Relaxed structures: P-3m1 HfS2(0001) on R-3m CdCN2(11-20)

8 cells of HfS2(0001) on 3 of CdCN2(11-20), with [1-100] along [1-100]; the film is strained by +0.5% and −2.7% in the plane and +1.0% along its normal. The learned potential PET-MAD placed the film on the substrate, for up to three pairs of terminations. DFT then relaxed up to 6 Å on each side of the interface, with the rest of the substrate held and the rest of the film rigid, and the same atoms of each slab alone.

The strained slab of P-3m1 HfS2(0001) alone (32 Hf and 64 S atoms), relaxed in r2SCAN+rVV10:
96
Lattice="-2.3672 5.6427 0 -13.4506 -5.6427 0 0 0 34.56" pbc="T T F"
S -10.94 -3.549 6.941
S -7.578 -2.139 6.941
S -13.805 -1.434 6.942
S -4.213 -0.727 6.942
S -10.442 -0.022 6.94
S -0.852 0.683 6.943
S -7.079 1.389 6.941
S -3.717 2.799 6.943
Hf -13.005 -3.332 8.398
Hf -9.643 -1.92 8.396
Hf -6.281 -0.509 8.394
Hf -12.508 0.195 8.394
Hf -2.918 0.901 8.399
Hf -9.146 1.607 8.397
Hf -5.783 3.017 8.397
Hf -2.42 4.428 8.398
S -11.712 -1.698 9.848
S -8.35 -0.288 9.847
S -14.577 0.418 9.849
S -4.989 1.122 9.849
S -11.216 1.828 9.848
S -7.853 3.24 9.849
S -4.49 4.649 9.849
S -1.625 2.533 9.85
S -10.917 -3.619 12.849
S -7.554 -2.208 12.849
S -13.781 -1.503 12.849
S -4.191 -0.798 12.849
S -10.419 -0.092 12.849
S -0.829 0.613 12.849
S -7.056 1.318 12.849
S -3.694 2.729 12.849
Hf -12.984 -3.397 14.305
Hf -9.621 -1.986 14.305
Hf -6.259 -0.575 14.305
Hf -12.486 0.13 14.305
Hf -2.896 0.835 14.305
Hf -9.124 1.541 14.305
Hf -5.761 2.951 14.305
Hf -2.398 4.362 14.305
S -11.695 -1.762 15.761
S -8.332 -0.352 15.761
S -14.559 0.354 15.761
S -4.969 1.059 15.761
S -11.197 1.764 15.761
S -1.607 2.47 15.761
S -7.834 3.175 15.761
S -4.472 4.586 15.761
S -10.917 -3.619 18.791
S -7.554 -2.208 18.791
S -13.781 -1.503 18.791
S -4.191 -0.798 18.791
S -10.419 -0.092 18.791
S -0.829 0.613 18.791
S -7.056 1.318 18.791
S -3.694 2.729 18.791
Hf -12.984 -3.397 20.247
Hf -9.621 -1.986 20.247
Hf -6.259 -0.575 20.247
Hf -12.486 0.13 20.247
Hf -2.896 0.835 20.247
Hf -9.124 1.541 20.247
Hf -5.761 2.951 20.247
Hf -2.398 4.362 20.247
S -11.695 -1.762 21.703
S -8.332 -0.352 21.703
S -14.559 0.354 21.703
S -4.969 1.059 21.703
S -11.197 1.764 21.703
S -1.607 2.47 21.703
S -7.834 3.175 21.703
S -4.472 4.586 21.703
S -10.901 -3.667 24.711
S -7.538 -2.257 24.711
S -13.765 -1.551 24.711
S -4.175 -0.846 24.711
S -10.403 -0.141 24.711
S -0.813 0.565 24.711
S -7.04 1.27 24.711
S -3.678 2.681 24.711
Hf -12.968 -3.453 26.164
Hf -9.606 -2.043 26.164
Hf -6.243 -0.632 26.164
Hf -12.47 0.073 26.164
Hf -2.88 0.779 26.164
Hf -9.108 1.484 26.164
Hf -5.745 2.895 26.164
Hf -2.382 4.305 26.164
S -11.674 -1.816 27.619
S -8.311 -0.405 27.619
S -14.539 0.3 27.619
S -4.948 1.005 27.619
S -11.176 1.711 27.619
S -1.586 2.416 27.619
S -7.813 3.121 27.619
S -4.451 4.532 27.619
